Relaxed point defects in Y2MoO5 (C2/m)

Each is one defect in a periodic cell, named by the atoms that it adds and removes. Nearby atoms may have rearranged, and its site needn't be the most stable one. Unless it was free, the lattice is the bulk crystal's, which may come from another functional.

O in place of one Y atom (Mo8O41Y15, charge -3, atomic moments summing to 1.8 μB), loosely relaxed in r2SCAN:
64
Lattice="-5.4718 -5.6767 6.3486 5.4718 -5.6767 -6.3486 6.3458 -5.6767 6.2533" pbc="T T T"
Y 4.66 -5.756 -3.325
O 2.814 -4.247 -3.182
Y 7.048 -8.429 -2.985
Y 3.411 -8.622 -1.555
O 4.417 -6.8 -1.433
O 7.303 -8.471 -0.574
O 1.321 -5.725 -0.556
O 1.516 -2.865 -0.581
O 1.477 -8.599 -0.524
Mo 5.995 -6.724 -0.212
Mo 5.974 -10.079 -0.131
Mo 0.025 -9.833 0.026
Mo 0.047 -1.637 -0.032
O 10.528 -11.409 0.299
O 4.449 -11.28 0.309
O 4.69 -8.525 0.41
O 4.545 -5.469 0.628
Y 2.533 -5.686 1.436
Y 8.377 -8.498 1.461
O 6.655 -12.73 1.703
O 6.66 -9.92 1.746
O 0.701 -7.112 1.715
O 6.608 -7.1 1.74
O 0.711 -4.31 1.689
O 0.461 -9.893 1.809
O 0.356 -1.611 1.776
Y 4.936 -8.555 2.68
Y -0.909 -5.642 2.753
O 3.371 -12.934 3.013
O 9.097 -12.853 2.954
O 3.187 -7.08 3.006
O 3.21 -4.307 3.038
O -2.681 -7.08 3.125
Y 7.436 -11.383 3.332
O 3.226 -9.773 3.287
Y 1.461 -8.54 3.419
O 1.21 -12.115 4.202
O 5.815 -12.803 4.341
O 5.797 -10.006 4.311
O -0.139 -7.033 4.336
O -0.15 -4.123 4.333
O 5.665 -7.139 4.365
Y 3.568 -11.452 4.492
O -0.187 -9.793 4.49
Y 3.889 -5.707 4.62
Y -1.951 -8.449 4.734
O 2.029 -5.596 5.727
O 1.772 -8.417 5.776
O -4.277 -5.727 5.765
Mo 6.335 -9.799 6.114
Mo 6.316 -13.012 6.166
O 2.176 -11.081 6.167
Mo 0.528 -10.035 6.334
Mo 0.425 -6.76 6.262
O 5.088 -11.404 6.627
O 4.85 -8.621 6.58
O 4.834 -14.191 6.657
O -0.836 -8.437 6.739
Y 2.955 -8.537 7.757
O 1.174 -9.824 8.226
Y -0.476 -8.534 9.065
O 3.66 -9.996 9.348
Y 1.855 -11.371 9.692
O 0.186 -9.979 10.764

O in place of one Y atom (Mo8O41Y15, charge +2, atomic moments summing to 0.9 μB), loosely relaxed in r2SCAN:
64
Lattice="-5.4718 -5.6767 6.3486 5.4718 -5.6767 -6.3486 6.3458 -5.6767 6.2533" pbc="T T T"
Y 4.744 -5.706 -3.438
O 2.844 -7.136 -3.181
O 2.857 -4.21 -3.188
Y 7.02 -8.205 -2.917
Y 3.41 -8.594 -1.565
O 5.127 -7.128 -1.646
O 1.425 -2.85 -0.569
O 7.171 -8.439 -0.512
O 1.341 -5.661 -0.528
O 1.492 -8.561 -0.444
Mo 5.926 -10.123 -0.076
Mo 0.052 -9.833 -0.006
Mo 5.873 -6.939 0.02
O 10.532 -11.36 0.3
O 4.514 -11.352 0.415
O 4.638 -8.539 0.473
O 4.491 -5.632 0.606
Y 8.481 -8.515 1.44
Y 2.452 -5.641 1.52
O 6.691 -12.778 1.7
O 6.681 -9.906 1.708
O 0.634 -7.055 1.706
O 0.576 -4.299 1.654
O 0.254 -1.711 1.694
O 0.351 -9.742 1.75
O 6.61 -7.131 1.778
Y 4.944 -8.517 2.775
Y -0.925 -5.662 2.805
O 3.156 -4.253 3.02
O -2.691 -7.075 3.126
O 3.143 -7.03 3.061
O -2.695 -4.275 3.136
O 3.272 -9.651 3.178
Y 7.498 -11.34 3.33
O 1.421 -11.626 3.421
Y 1.483 -8.567 3.373
O 3.516 -13.096 3.516
O 5.798 -10.053 4.344
O 6.022 -12.806 4.366
Y 3.46 -11.283 4.435
O -0.167 -7.112 4.434
O 5.663 -7.07 4.378
O -0.156 -4.199 4.448
O -0.243 -9.88 4.612
Y 3.836 -5.631 4.604
Y -2.043 -8.44 4.758
O 1.727 -8.553 5.8
O -4.269 -5.705 5.786
O 1.959 -5.656 5.755
O 1.838 -11.36 5.952
Mo 6.32 -12.943 6.137
Mo 6.297 -9.805 6.119
Mo 6.35 -7.24 6.197
Mo 0.429 -10.067 6.323
Mo 0.459 -6.876 6.281
O 4.861 -14.174 6.523
O 4.801 -8.602 6.464
O 5.062 -11.4 6.603
O -0.818 -8.49 6.789
Y 3.019 -8.496 7.793
O 1.185 -9.893 8.084
Y -0.454 -8.551 9.114
Y 1.885 -11.355 9.721
O 0.253 -9.969 10.741

O in place of one Y atom (Mo8O41Y15, charge -2, atomic moments summing to 2.8 μB), loosely relaxed in r2SCAN:
64
Lattice="-5.4718 -5.6767 6.3486 5.4718 -5.6767 -6.3486 6.3458 -5.6767 6.2533" pbc="T T T"
Y 4.649 -5.761 -3.334
O 2.83 -4.243 -3.174
Y 7.052 -8.444 -3.017
Y 3.394 -8.635 -1.563
O 4.396 -6.794 -1.406
O 7.284 -8.465 -0.579
O 1.332 -5.718 -0.556
O 1.52 -2.859 -0.574
O 1.479 -8.596 -0.511
Mo 5.976 -6.807 -0.232
Mo 5.978 -10.086 -0.138
Mo 0.026 -9.831 0.027
Mo 0.05 -1.626 -0.037
O 10.526 -11.405 0.294
O 4.453 -11.287 0.317
O 4.707 -8.516 0.394
O 4.629 -5.506 0.676
Y 2.543 -5.687 1.424
Y 8.392 -8.507 1.464
O 6.664 -12.726 1.699
O 6.663 -9.919 1.74
O 0.703 -7.1 1.712
O 6.602 -7.107 1.703
O 0.715 -4.311 1.689
O 0.447 -9.89 1.82
O 0.358 -1.602 1.774
Y 4.934 -8.568 2.691
Y -0.912 -5.642 2.749
O 3.364 -12.922 3.049
O 9.109 -12.844 2.962
O 3.19 -7.082 2.993
O 3.221 -4.303 3.018
Y 7.436 -11.376 3.334
O 3.219 -9.778 3.315
Y 1.468 -8.526 3.4
O 1.166 -12.143 4.236
O 5.822 -12.789 4.346
O 5.8 -10.005 4.314
O -0.145 -7.051 4.336
O 5.673 -7.136 4.35
O -0.158 -4.121 4.333
Y 3.581 -11.447 4.528
O -0.175 -9.804 4.537
Y 3.897 -5.703 4.609
Y -1.971 -8.431 4.732
O 2.022 -5.599 5.714
O 1.759 -8.439 5.778
O -4.276 -5.718 5.752
Mo 6.341 -9.794 6.114
Mo 6.32 -13.006 6.168
O 2.127 -11.121 6.203
Mo 0.529 -10.01 6.324
Mo 0.42 -6.763 6.264
O 4.833 -14.187 6.646
O 5.085 -11.399 6.625
O 4.855 -8.612 6.568
O -0.829 -8.462 6.743
Y 2.978 -8.512 7.757
O 1.163 -9.79 8.182
Y -0.475 -8.509 9.083
O 3.645 -9.99 9.335
O 3.65 -12.753 9.375
Y 1.843 -11.365 9.675
O 0.196 -9.972 10.752

O in place of one Y atom (Mo8O41Y15, charge -4, atomic moments summing to 0.9 μB), loosely relaxed in r2SCAN:
64
Lattice="-5.4718 -5.6767 6.3486 5.4718 -5.6767 -6.3486 6.3458 -5.6767 6.2533" pbc="T T T"
O 5.798 -7.297 -4.522
Y 4.668 -5.772 -3.349
O 2.817 -4.242 -3.193
Y 7.045 -8.408 -3.001
Y 3.41 -8.62 -1.554
O 4.447 -6.816 -1.454
O 7.308 -8.468 -0.576
O 1.334 -5.733 -0.558
O 1.545 -2.871 -0.598
O 1.481 -8.61 -0.505
Mo 6.005 -6.714 -0.219
Mo 5.977 -10.078 -0.137
Mo 0.035 -9.874 0.03
Mo 0.038 -1.708 -0.04
O 10.515 -11.415 0.301
O 4.448 -11.273 0.311
O 4.699 -8.518 0.403
O 4.535 -5.475 0.613
Y 2.517 -5.67 1.44
Y 8.386 -8.496 1.455
O 6.648 -12.721 1.706
O 6.671 -9.917 1.727
O 0.697 -7.115 1.719
O 6.614 -7.098 1.725
O 0.728 -4.309 1.725
O 0.456 -9.885 1.821
Y 4.937 -8.559 2.686
Y -0.906 -5.622 2.735
O 3.387 -12.918 3.025
O 9.071 -12.855 2.981
O 3.174 -7.076 3
O 3.223 -4.296 3.04
O -2.673 -7.08 3.112
Y 7.421 -11.358 3.346
O 3.209 -9.767 3.282
Y 1.453 -8.536 3.419
O 1.239 -12.098 4.215
O 5.831 -12.82 4.343
O 5.776 -10.015 4.268
O 5.65 -7.131 4.32
O -0.143 -7.025 4.333
O -0.15 -4.122 4.339
Y 3.59 -11.432 4.503
O -0.187 -9.795 4.489
Y 3.906 -5.713 4.618
Y -1.956 -8.447 4.728
O 2.028 -5.598 5.715
O 1.759 -8.41 5.784
O -4.266 -5.724 5.756
Mo 6.331 -9.77 6.12
Mo 6.319 -13.009 6.167
O 2.184 -11.067 6.176
Mo 0.526 -10.039 6.334
Mo 0.422 -6.752 6.261
O 5.07 -11.426 6.632
O 4.813 -8.646 6.603
O 4.845 -14.208 6.654
O -0.835 -8.437 6.739
Y 2.949 -8.535 7.772
O 1.165 -9.831 8.233
Y -0.476 -8.528 9.072
O 3.651 -9.994 9.361
Y 1.85 -11.389 9.713
O 0.187 -9.971 10.762

O in place of one Mo atom (Mo7O41Y16, charge +2), loosely relaxed in r2SCAN:
64
Lattice="-5.4718 -5.6767 6.3486 5.4718 -5.6767 -6.3486 6.3458 -5.6767 6.2533" pbc="T T T"
O 6.041 -7.151 -4.519
Y 4.512 -5.625 -3.608
O 2.762 -7.122 -3.188
Y 6.91 -8.589 -2.945
O 5.233 -7.148 -1.798
Y 3.365 -8.5 -1.57
O 1.523 -5.185 -0.601
O 7.154 -8.562 -0.547
O 1.856 -7.699 -0.279
O 1.519 -2.7 -0.292
Mo 5.904 -10.126 -0.051
Mo 5.908 -6.971 -0.052
Mo 0.034 -3.978 -0.015
O 10.339 -11.566 0.425
O 4.647 -8.558 0.444
O 4.477 -11.369 0.479
O 4.505 -5.715 0.528
Y 2.364 -5.844 1.381
Y 8.438 -8.496 1.468
Y 2.433 -11.369 1.625
O 6.584 -12.815 1.693
O 6.565 -9.947 1.712
O 6.577 -7.151 1.703
O 0.426 -7.209 1.815
O 0.623 -4.333 1.791
O 0.817 -10.185 2.285
Y -1.064 -5.701 2.739
Y 4.912 -8.585 2.843
O 9.111 -9.909 3.024
O 3.038 -4.335 3.013
O 3.182 -7.173 3.058
O 3.162 -12.851 3.189
O 3.324 -10.012 3.234
Y 7.423 -11.387 3.517
Y 1.48 -8.607 3.483
O 5.913 -12.867 4.437
O 5.77 -10.002 4.449
O 5.76 -7.152 4.43
O -0.228 -4.268 4.528
O -0.309 -9.9 4.625
O -0.241 -7.149 4.552
Y 3.912 -5.683 4.624
Y -2.169 -8.536 4.807
Y 3.996 -11.526 4.865
O 1.85 -11.394 5.732
O 1.713 -8.529 5.803
O -4.054 -5.838 5.839
O 1.854 -5.691 5.757
O 6.291 -15.144 6.305
Mo 6.313 -13.503 6.268
Mo 0.441 -10.132 6.304
Mo 6.337 -7.087 6.256
Mo 0.432 -6.97 6.296
O 4.408 -13.374 6.46
O 4.858 -8.442 6.581
O 4.977 -10.955 6.808
O -0.833 -8.532 6.799
Y 3.04 -8.502 7.792
O 1.191 -9.892 7.981
Y -0.595 -8.6 9.126
O 3.591 -12.8 9.443
O 3.587 -9.91 9.452
Y 1.833 -11.303 9.859
O 0.071 -10.174 10.334

O in place of one Mo atom (Mo7O41Y16, charge +4), loosely relaxed in r2SCAN:
64
Lattice="-5.4718 -5.6767 6.3486 5.4718 -5.6767 -6.3486 6.3458 -5.6767 6.2533" pbc="T T T"
O 6.085 -7.066 -4.582
Y 4.543 -5.621 -3.461
O 2.749 -4.269 -3.187
Y 6.884 -8.598 -2.979
O 5.236 -7.174 -1.805
Y 3.358 -8.528 -1.587
O 1.542 -5.066 -0.577
O 7.169 -8.583 -0.547
O 1.172 -2.66 -0.391
O 1.845 -7.598 -0.341
Mo 5.909 -7.004 -0.05
Mo 5.912 -10.152 -0.05
Mo 0.005 -4.151 -0.004
O 10.326 -11.498 0.416
O 4.651 -8.584 0.447
O 4.49 -11.392 0.499
O 4.515 -5.743 0.538
Y 2.402 -5.892 1.409
Y 8.462 -8.525 1.488
O 6.619 -12.852 1.682
Y 2.502 -11.326 1.701
O 6.579 -9.971 1.716
O 6.584 -7.175 1.706
O 0.442 -7.204 1.791
O 0.613 -4.426 1.791
O 0.81 -10.174 2.275
Y -1.068 -5.772 2.822
Y 4.938 -8.597 2.879
O 9.144 -12.836 3.001
O 3.032 -4.327 2.97
O 3.192 -7.186 3.058
O 3.154 -12.864 3.192
O -2.793 -7.158 3.25
O 3.321 -10.002 3.274
Y 7.416 -11.453 3.43
Y 1.455 -8.599 3.494
O 5.899 -12.881 4.456
O 5.743 -10.102 4.455
O 5.732 -7.066 4.481
Y 3.847 -5.647 4.548
O -0.23 -4.294 4.531
O -0.345 -9.896 4.643
O -0.269 -7.176 4.566
Y 3.948 -11.569 4.84
Y -2.288 -8.572 4.886
O 1.832 -11.418 5.711
O 1.857 -5.716 5.746
O 1.724 -8.551 5.797
O -3.992 -5.806 5.836
O 6.322 -15.17 6.274
Mo 6.339 -13.526 6.255
Mo 0.439 -10.153 6.3
Mo 0.436 -6.997 6.299
Mo 6.344 -6.719 6.252
O 4.483 -13.254 6.58
O 5.177 -8.343 6.64
O 4.818 -10.743 6.823
O -0.849 -8.551 6.801
Y 3.165 -8.568 7.711
O 1.22 -9.895 7.958
Y -0.575 -8.597 9.107
O 3.599 -9.946 9.434
Y 1.805 -11.298 9.713
O 0.072 -10.169 10.334

O in place of one Mo atom (Mo7O41Y16, charge -2), loosely relaxed in r2SCAN:
64
Lattice="-5.4718 -5.6767 6.3486 5.4718 -5.6767 -6.3486 6.3458 -5.6767 6.2533" pbc="T T T"
O 6.1 -7.226 -4.521
Y 4.535 -5.548 -3.687
O 2.765 -7.097 -3.152
Y 6.909 -8.538 -2.85
O 5.19 -7.035 -1.857
Y 3.351 -8.467 -1.554
O 7.071 -8.502 -0.546
O 1.286 -8.442 -0.463
O 1.591 -5.503 -0.534
O 1.559 -2.892 -0.466
Mo 5.881 -10.129 -0.051
Mo 5.883 -6.868 -0.051
Mo 0.173 -4.194 -0.045
Mo -0.004 -1.687 0.015
O 4.406 -11.319 0.459
O 4.56 -8.466 0.452
O 4.483 -5.62 0.559
Y 8.495 -8.484 1.336
Y 2.428 -11.4 1.521
Y 2.483 -5.734 1.548
O 6.638 -12.724 1.739
O 6.634 -7.061 1.746
O 6.611 -9.907 1.768
O 0.652 -7.115 1.781
O 0.704 -4.317 1.841
O 0.903 -10.208 2.255
Y 4.984 -8.564 2.782
Y -0.961 -5.653 2.818
O 9.098 -9.885 3.046
O 3.176 -12.811 3.093
O 3.231 -7.121 3.117
O 3.118 -4.262 3.099
O 3.36 -9.962 3.154
O -2.739 -4.213 3.186
Y 7.41 -11.361 3.443
Y 1.506 -8.587 3.462
O 5.901 -12.79 4.388
O 5.794 -10.013 4.434
O 5.724 -7.207 4.424
O -0.195 -7.07 4.431
O -0.302 -4.205 4.447
O -0.295 -9.86 4.561
Y 3.967 -11.507 4.748
Y -2.041 -8.451 4.72
Y 3.987 -5.663 4.724
O 1.903 -11.313 5.71
O 1.943 -5.573 5.723
O 1.785 -8.46 5.787
O -4.068 -6.003 5.835
O 4.098 -13.465 5.855
Mo 0.473 -10.069 6.298
Mo 0.459 -6.825 6.284
Mo 6.066 -13.409 6.369
O 5.297 -11.474 6.715
O 4.914 -8.778 6.734
O -0.823 -8.449 6.786
O 4.818 -6.146 6.786
O 5.374 -14.696 7.367
Y 3.011 -8.423 7.795
O 1.209 -9.849 8.052
Y -0.504 -8.547 9.189
O 3.671 -12.755 9.323
Y 1.84 -11.303 9.883
O 0.156 -10.092 10.526

O in place of one Mo atom (Mo7O41Y16, charge -4), loosely relaxed in r2SCAN:
64
Lattice="-5.4718 -5.6767 6.3486 5.4718 -5.6767 -6.3486 6.3458 -5.6767 6.2533" pbc="T T T"
O 6.115 -7.219 -4.492
Y 4.544 -5.578 -3.689
O 2.753 -7.095 -3.136
Y 6.914 -8.523 -2.841
O 5.189 -7.034 -1.88
Y 3.359 -8.446 -1.543
O 7.063 -8.486 -0.54
O 1.287 -8.447 -0.454
O 1.595 -5.532 -0.539
O 1.608 -2.919 -0.482
Mo 5.871 -10.118 -0.046
Mo 5.873 -6.802 -0.038
Mo 0.171 -4.146 -0.037
Mo -0.008 -1.772 0.015
O 4.402 -11.313 0.463
O 4.532 -8.451 0.458
O 4.451 -5.608 0.571
Y 8.48 -8.465 1.325
Y 2.407 -11.422 1.501
Y 2.456 -5.716 1.547
O 6.641 -12.704 1.752
O 6.616 -9.895 1.764
O 0.659 -7.123 1.786
O 6.659 -7.063 1.77
O 0.712 -4.32 1.895
O 0.893 -10.199 2.217
Y 4.983 -8.562 2.779
Y -0.954 -5.626 2.811
O 9.099 -9.882 3.019
O 3.203 -12.811 3.08
O 3.338 -9.954 3.138
O 3.211 -7.119 3.121
O 3.136 -4.257 3.11
O -2.74 -4.212 3.217
Y 7.408 -11.335 3.457
Y 1.485 -8.598 3.461
O 5.909 -12.804 4.38
O 5.772 -10.025 4.389
O 5.705 -7.205 4.395
O -0.198 -7.05 4.416
O -0.31 -9.87 4.521
O -0.307 -4.189 4.453
Y 3.987 -11.488 4.731
Y -2.017 -8.457 4.708
Y 4.001 -5.685 4.739
O 1.951 -11.288 5.701
O 1.945 -5.559 5.717
O 4.093 -13.467 5.828
O 1.795 -8.448 5.784
O -4.035 -6.038 5.828
Mo 0.496 -10.1 6.293
Mo 0.468 -6.814 6.283
Mo 6.065 -13.393 6.358
O 5.299 -11.494 6.713
O 4.867 -8.841 6.762
O -0.805 -8.447 6.777
O 4.762 -6.21 6.801
O 5.363 -14.673 7.361
Y 2.994 -8.419 7.807
O 1.224 -9.852 8.098
Y -0.484 -8.569 9.184
O 3.688 -12.75 9.312
Y 1.834 -11.32 9.899
O 0.157 -10.091 10.56

Y in place of one O atom (Mo8O39Y17, charge +1), loosely relaxed in r2SCAN:
64
Lattice="-5.4718 -5.6767 6.3486 5.4718 -5.6767 -6.3486 6.3458 -5.6767 6.2533" pbc="T T T"
O 6.178 -7.075 -4.492
Y 4.453 -5.886 -3.567
O 2.839 -4.228 -3.267
Y 6.925 -8.511 -2.879
O 5.199 -7.155 -1.916
Y 3.419 -8.532 -1.532
O 7.154 -8.532 -0.575
O 1.339 -5.628 -0.48
O 1.492 -2.849 -0.515
O 1.542 -8.554 -0.38
Mo 5.872 -10.187 -0.076
Mo 5.885 -6.862 -0.101
Mo 0.062 -9.763 0.002
Mo 0.056 -7.312 -0.023
O 4.355 -11.363 0.434
O 10.525 -11.435 0.371
O 4.595 -8.521 0.432
O 4.359 -5.641 0.358
Y 8.215 -8.526 1.363
Y 2.471 -5.656 1.538
Y 2.459 -11.344 1.551
O 6.575 -12.772 1.791
O 6.573 -9.961 1.783
O 6.548 -7.094 1.772
O 0.688 -4.258 1.86
O 0.732 -7.056 1.963
Y -0.765 -8.546 2.408
Y 4.995 -8.531 2.747
Y -0.987 -5.509 2.83
O 3.193 -12.773 3.102
O 9.023 -12.804 3.135
O 3.192 -9.931 3.137
O 3.306 -7.056 3.116
O 3.168 -4.244 3.106
O -2.779 -4.271 3.233
Y 7.31 -11.352 3.447
Y 1.758 -8.41 3.724
O -0.158 -9.894 4.258
O 5.705 -12.753 4.365
O 5.677 -9.946 4.397
O -0.293 -7.161 4.417
O 5.708 -7.124 4.399
O -0.259 -4.226 4.444
Y 3.931 -11.415 4.711
Y 3.948 -5.619 4.713
Y -2.089 -8.55 4.945
O 1.955 -11.411 5.745
O 1.925 -5.69 5.72
O 1.781 -8.52 5.877
O -4.144 -5.732 5.883
Mo 0.442 -10.177 6.254
Mo 6.331 -9.722 6.261
Mo 6.322 -7.338 6.259
Mo 0.427 -6.87 6.295
O 4.723 -14.224 6.616
O 5.08 -11.359 6.735
O -0.848 -8.532 6.777
O 4.816 -8.534 6.84
Y 2.856 -8.538 7.887
O 1.104 -9.973 8.111
Y -0.516 -8.537 9.13
O 3.722 -12.851 9.284
Y 1.83 -11.382 9.782
O 0.209 -10.014 10.676

Y in place of one O atom (Mo8O39Y17, charge +3), loosely relaxed in r2SCAN:
64
Lattice="-5.4718 -5.6767 6.3486 5.4718 -5.6767 -6.3486 6.3458 -5.6767 6.2533" pbc="T T T"
O 6.144 -7.082 -4.51
Y 4.593 -5.676 -3.786
O 2.621 -7.05 -2.962
O 2.619 -4.296 -2.965
Y 6.853 -8.468 -2.838
O 4.99 -7.066 -1.83
Y 3.409 -8.787 -1.587
Y 3.256 -5.673 -1.259
O 1.528 -8.46 -0.506
O 7.177 -8.455 -0.516
O 1.53 -2.897 -0.508
Mo 5.918 -10.163 -0.078
Mo 0.03 -7.273 -0.01
Mo 5.875 -6.892 0.01
Mo 0.034 -4.078 -0.011
O 4.358 -11.361 0.368
O 10.513 -11.354 0.358
O 4.591 -8.526 0.413
O 4.282 -5.674 0.696
Y 2.479 -11.351 1.532
Y 8.342 -8.549 1.51
O 6.525 -12.822 1.785
O 0.668 -9.943 1.843
O 6.504 -9.876 1.793
O 6.526 -7.104 1.799
O 0.631 -7.108 1.87
Y 2.363 -5.674 1.862
O 0.625 -4.242 1.877
Y -0.997 -5.674 2.737
Y 4.857 -8.515 2.795
O 3.14 -12.757 3.131
O 3.141 -9.945 3.129
Y 7.034 -11.349 3.295
O 3.108 -7.131 3.288
O 3.108 -4.215 3.286
Y 1.382 -8.554 3.512
O 5.615 -12.758 4.41
O 5.611 -9.944 4.415
O -0.196 -7.059 4.423
O 5.698 -7.104 4.402
O -0.212 -4.289 4.431
O -0.487 -9.956 4.523
Y 3.836 -11.352 4.728
Y -2.059 -8.234 4.76
Y 3.897 -5.674 4.78
O 1.818 -11.346 5.742
O 1.69 -8.563 5.838
O -4.143 -5.674 5.838
O 1.974 -5.663 5.871
Mo 6.346 -15.348 6.222
Mo 6.346 -7.355 6.22
Mo 0.417 -6.862 6.286
Mo 0.4 -10.131 6.36
O 5.077 -11.353 6.702
O 4.838 -14.237 6.794
O -0.893 -8.497 6.77
O 4.839 -8.463 6.791
Y 2.874 -8.478 7.857
O 1.05 -9.919 8.15
Y -0.615 -8.512 9.146
O 3.573 -12.74 9.341
O 3.572 -9.961 9.341
Y 1.808 -11.35 9.768
O 0.221 -9.924 10.752

Y in place of one O atom (Mo8O39Y17, charge +5, atomic moments summing to 1.9 μB), loosely relaxed in r2SCAN:
64
Lattice="-5.4718 -5.6767 6.3486 5.4718 -5.6767 -6.3486 6.3458 -5.6767 6.2533" pbc="T T T"
O 6.14 -7.074 -4.531
Y 4.587 -5.677 -3.781
O 2.611 -7.06 -2.971
O 2.608 -4.287 -2.973
Y 6.856 -8.454 -2.849
O 4.976 -7.068 -1.824
Y 3.381 -8.781 -1.591
Y 3.245 -5.673 -1.25
O 7.159 -8.467 -0.518
O 1.508 -8.45 -0.494
O 1.511 -2.903 -0.494
Mo 5.905 -10.108 -0.073
Mo 0.026 -7.221 -0.007
Mo 5.871 -6.887 0.013
Mo 0.026 -4.126 -0.007
O 10.54 -11.351 0.347
O 4.415 -11.357 0.378
O 4.586 -8.531 0.415
O 4.281 -5.673 0.703
Y 2.497 -11.352 1.525
Y 8.362 -8.531 1.503
O 6.516 -12.822 1.746
O 0.665 -9.95 1.818
O 6.499 -9.878 1.752
O 6.522 -7.116 1.802
O 0.611 -7.1 1.855
Y 2.375 -5.672 1.873
O 0.609 -4.249 1.861
Y 4.854 -8.504 2.807
Y -1 -5.673 2.756
O 3.145 -12.757 3.125
O 3.145 -9.944 3.121
Y 7.055 -11.349 3.281
O 3.101 -7.134 3.298
O 3.104 -4.212 3.297
Y 1.385 -8.57 3.501
O 5.634 -12.747 4.428
O 5.632 -9.954 4.431
O 5.7 -7.097 4.423
O -0.499 -9.956 4.529
O -0.182 -7.069 4.465
O -0.194 -4.28 4.469
Y 3.817 -11.349 4.723
Y -2.09 -8.242 4.757
Y 3.877 -5.674 4.791
O 1.811 -11.351 5.744
O 1.685 -8.561 5.831
O -4.136 -5.674 5.836
O 1.93 -5.667 5.881
Mo 6.358 -15.364 6.213
Mo 6.359 -7.338 6.211
Mo 0.422 -6.916 6.282
Mo 0.404 -10.138 6.362
O 5.06 -11.352 6.713
O 4.87 -14.228 6.775
O -0.887 -8.487 6.766
O 4.871 -8.47 6.775
Y 2.894 -8.497 7.848
O 1.046 -9.909 8.153
Y -0.618 -8.521 9.157
O 3.586 -12.739 9.339
O 3.582 -9.963 9.341
Y 1.817 -11.352 9.75
O 0.228 -9.929 10.773

Y in place of one O atom (Mo8O39Y17, charge +2, atomic moments summing to 1.1 μB), loosely relaxed in r2SCAN:
64
Lattice="-5.4718 -5.6767 6.3486 5.4718 -5.6767 -6.3486 6.3458 -5.6767 6.2533" pbc="T T T"
O 6.174 -7.054 -4.494
Y 4.428 -5.912 -3.549
O 2.845 -4.233 -3.256
Y 6.928 -8.511 -2.89
O 5.197 -7.164 -1.909
Y 3.414 -8.549 -1.528
O 7.16 -8.535 -0.578
O 1.324 -5.635 -0.474
O 1.477 -2.84 -0.507
O 1.579 -8.571 -0.313
Mo 5.878 -10.184 -0.084
Mo 0.065 -9.74 -0.052
Mo 5.892 -6.876 -0.111
Mo 0.04 -7.301 -0.02
O 4.355 -5.628 0.328
O 4.362 -11.374 0.423
O 10.531 -11.405 0.383
O 4.611 -8.527 0.428
Y 8.211 -8.526 1.368
Y 2.481 -11.36 1.543
Y 2.474 -5.656 1.54
O 6.571 -12.766 1.775
O 6.573 -9.967 1.771
O 6.538 -7.094 1.762
O 0.688 -4.255 1.855
O 0.732 -7.076 1.977
Y -0.791 -8.55 2.442
Y 4.996 -8.532 2.749
Y -0.985 -5.502 2.828
O -2.62 -7.178 3.04
O 3.2 -12.773 3.101
O 9.009 -12.815 3.146
O 3.181 -9.927 3.121
O 3.325 -7.046 3.111
O 3.177 -4.245 3.11
Y 7.313 -11.343 3.445
Y 1.787 -8.387 3.741
O -0.126 -9.895 4.245
O 5.713 -12.756 4.365
O 5.68 -9.942 4.4
O -0.279 -7.164 4.418
O 5.716 -7.12 4.406
O -0.251 -4.23 4.446
Y 3.926 -11.405 4.706
Y 3.941 -5.623 4.718
Y -2.11 -8.549 4.959
O 1.946 -11.411 5.744
O 1.918 -5.708 5.714
O 1.77 -8.525 5.883
O -4.136 -5.71 5.874
Mo 0.427 -10.182 6.254
Mo 6.317 -9.712 6.264
Mo 6.316 -7.326 6.261
Mo 0.421 -6.877 6.297
O 4.722 -14.225 6.64
O 5.072 -11.353 6.735
O -0.859 -8.536 6.774
O 4.817 -8.518 6.837
Y 2.859 -8.539 7.886
O 1.1 -9.983 8.087
Y -0.527 -8.53 9.121
O 3.56 -9.951 9.482
Y 1.845 -11.399 9.771
O 0.213 -10.008 10.676

Y in place of one O atom (Mo8O39Y17, charge +4, atomic moments summing to 0.9 μB), loosely relaxed in r2SCAN:
64
Lattice="-5.4718 -5.6767 6.3486 5.4718 -5.6767 -6.3486 6.3458 -5.6767 6.2533" pbc="T T T"
O 6.136 -7.081 -4.528
Y 4.587 -5.679 -3.78
O 2.629 -7.058 -2.966
O 2.622 -4.292 -2.967
Y 6.847 -8.468 -2.835
O 4.988 -7.062 -1.83
Y 3.405 -8.792 -1.588
Y 3.248 -5.676 -1.251
O 1.505 -8.455 -0.504
O 7.182 -8.454 -0.52
O 1.51 -2.897 -0.505
Mo 5.93 -10.168 -0.084
Mo 0.022 -7.222 -0.007
Mo 5.877 -6.893 0.012
Mo 0.025 -4.123 -0.008
O 10.546 -11.351 0.345
O 4.356 -11.373 0.364
O 4.593 -8.527 0.408
O 4.28 -5.676 0.702
Y 2.492 -11.353 1.533
Y 8.335 -8.546 1.507
O 6.539 -12.828 1.781
O 0.661 -9.943 1.821
O 6.492 -9.872 1.798
O 0.626 -7.098 1.839
O 6.522 -7.107 1.804
Y 2.381 -5.671 1.869
O 0.617 -4.252 1.851
Y 4.86 -8.519 2.789
Y -1 -5.675 2.766
O 3.138 -12.758 3.133
O 3.14 -9.944 3.127
Y 7.06 -11.348 3.28
O 3.107 -7.134 3.288
O 3.112 -4.211 3.287
Y 1.377 -8.552 3.52
O 5.628 -12.742 4.433
O 5.622 -9.954 4.442
O -0.181 -7.07 4.418
O 5.7 -7.103 4.419
O -0.216 -4.282 4.432
O -0.494 -9.963 4.526
Y 3.809 -11.349 4.725
Y -2.061 -8.231 4.757
Y 3.88 -5.675 4.784
O 1.812 -11.344 5.748
O 1.678 -8.563 5.838
O -4.146 -5.672 5.838
O 1.977 -5.653 5.88
Mo 6.355 -15.361 6.215
Mo 6.36 -7.339 6.208
Mo 0.398 -6.858 6.299
Mo 0.399 -10.129 6.365
O 5.06 -11.353 6.713
O 4.868 -14.23 6.783
O -0.906 -8.502 6.777
O 4.869 -8.467 6.779
Y 2.875 -8.487 7.846
O 1.042 -9.919 8.158
Y -0.611 -8.508 9.146
O 3.575 -12.741 9.338
O 3.57 -9.962 9.337
Y 1.819 -11.352 9.751
O 0.226 -9.924 10.772
